Relaxed structures: In0.125Ga0.875As0.25Sb0.75/In0.0625Al0.6875Ga0.25As0.1875Sb0.8125 on InAs(001)

Each layer is strained to the substrate's lattice, and an alloy is one quasirandom cell.

Bulk In0.0625Al0.6875Ga0.25As0.1875Sb0.8125, strained in its (001) plane (11 Al, 3 As, 4 Ga, 1 In and 13 Sb atoms), relaxed in r2SCAN+rVV10:
32
Lattice="8.6069 0 0 0 8.6069 0 0 0 12.1508" pbc="T T T"
Ga 4.355 4.209 0.689
Ga 4.405 0.068 0.774
Al 8.584 4.314 0.753
Al 8.49 8.602 0.866
Sb 2.177 0.02 2.25
As 6.429 0.008 2.262
Sb 2.186 4.274 2.253
Sb 6.442 4.301 2.284
Al 6.448 2.043 3.703
Al 6.431 6.57 3.683
Ga 2.164 2.128 3.821
Al 2.174 6.47 3.798
Sb 4.337 2.122 5.317
Sb 8.575 2.116 5.299
Sb 4.351 6.495 5.307
Sb 8.556 6.498 5.29
Ga 4.344 4.315 6.782
Al 8.568 4.301 6.804
Al 8.477 0.011 6.922
Al 4.416 8.603 6.914
Sb 2.174 4.362 8.295
Sb 2.156 8.547 8.3
As 6.43 0.027 8.389
Sb 6.429 4.283 8.384
Al 6.443 6.562 9.786
Al 6.351 2.052 9.885
Al 2.157 6.471 9.899
In 2.256 2.135 9.987
Sb 4.338 6.474 11.404
Sb 8.568 6.494 11.39
As 4.436 2.109 11.475
Sb 8.49 2.119 11.453

A superlattice of the two layers (16 Al, 11 As, 27 Ga, 5 In and 37 Sb atoms), relaxed in r2SCAN:
96
Lattice="8.6069 0 0 0 8.6069 0 0 0 36.2586" pbc="T T T"
In 8.587 4.337 0.645
Ga 4.353 4.289 0.75
Ga 4.311 0.008 0.919
Ga 0.001 8.581 0.853
As 2.129 8.54 2.212
As 6.487 0.016 2.273
Sb 2.218 4.386 2.272
Sb 6.42 4.282 2.351
Ga 2.158 6.592 3.723
Ga 6.455 6.572 3.69
In 2.052 2.039 3.802
Ga 6.541 2.031 3.782
Sb 4.326 6.524 5.246
Sb 8.589 6.492 5.237
Sb 4.401 2.102 5.312
As 8.491 2.094 5.323
Ga 8.569 4.214 6.669
Ga 4.318 4.321 6.729
Ga 8.498 0.064 6.782
Ga 4.418 8.604 6.85
Sb 2.157 0.019 8.214
As 6.457 0.009 8.24
Sb 2.132 4.283 8.233
Sb 6.458 4.303 8.268
Ga 6.437 2.027 9.698
Ga 2.162 6.486 9.739
Ga 6.452 6.588 9.67
Ga 2.172 2.12 9.776
Sb 8.591 2.02 11.228
Sb 8.583 6.591 11.194
Sb 4.323 2.109 11.305
Sb 4.336 6.496 11.278
In 8.575 4.322 12.741
Ga 4.352 4.303 12.768
Ga 4.315 8.605 12.918
Ga 8.594 8.588 12.902
As 2.139 8.538 14.224
As 6.468 0.012 14.307
Sb 2.236 4.384 14.32
Sb 6.386 4.289 14.411
Ga 6.439 6.583 15.745
In 2.065 2.023 15.831
Ga 6.509 2.023 15.822
Ga 2.168 6.603 15.751
As 8.486 2.086 17.333
Sb 4.312 6.538 17.311
Sb 8.598 6.505 17.26
Sb 4.387 2.079 17.382
Al 8.584 4.197 18.653
Al 8.487 0.087 18.809
Ga 4.3 4.319 18.769
Ga 4.405 8.598 18.955
Sb 2.118 0.02 20.303
As 6.489 0.009 20.314
Sb 2.115 4.275 20.281
Sb 6.472 4.309 20.256
Al 6.451 2.065 21.72
Al 6.488 6.556 21.705
Al 2.11 6.465 21.834
Ga 2.146 2.133 21.859
Sb 4.335 2.127 23.332
Sb 8.562 2.123 23.338
Sb 4.348 6.489 23.277
Sb 8.548 6.491 23.373
Ga 4.344 4.325 24.793
Al 8.568 4.291 24.854
Al 4.417 8.592 24.915
Al 8.475 0.02 24.965
Sb 2.181 4.362 26.321
Sb 2.164 8.545 26.329
As 6.422 0.025 26.413
Sb 6.423 4.282 26.408
Al 6.448 6.558 27.808
Al 6.354 2.054 27.905
Al 2.157 6.465 27.928
In 2.258 2.14 28.014
Sb 4.347 6.46 29.419
Sb 8.566 6.484 29.424
As 4.445 2.119 29.486
Sb 8.488 2.123 29.488
Ga 4.414 0.07 30.905
Ga 4.372 4.203 30.872
Al 8.571 4.313 30.961
Al 8.494 8.597 31.045
Sb 2.213 0.018 32.386
As 6.406 0.007 32.411
Sb 2.2 4.271 32.427
Sb 6.433 4.295 32.519
Al 6.431 1.995 33.906
Al 2.235 6.484 33.945
Al 6.396 6.61 33.875
Ga 2.19 2.109 33.972
Sb 8.594 6.614 35.347
Sb 0 2.006 35.425
Sb 4.318 2.098 35.538
Sb 4.346 6.504 35.563
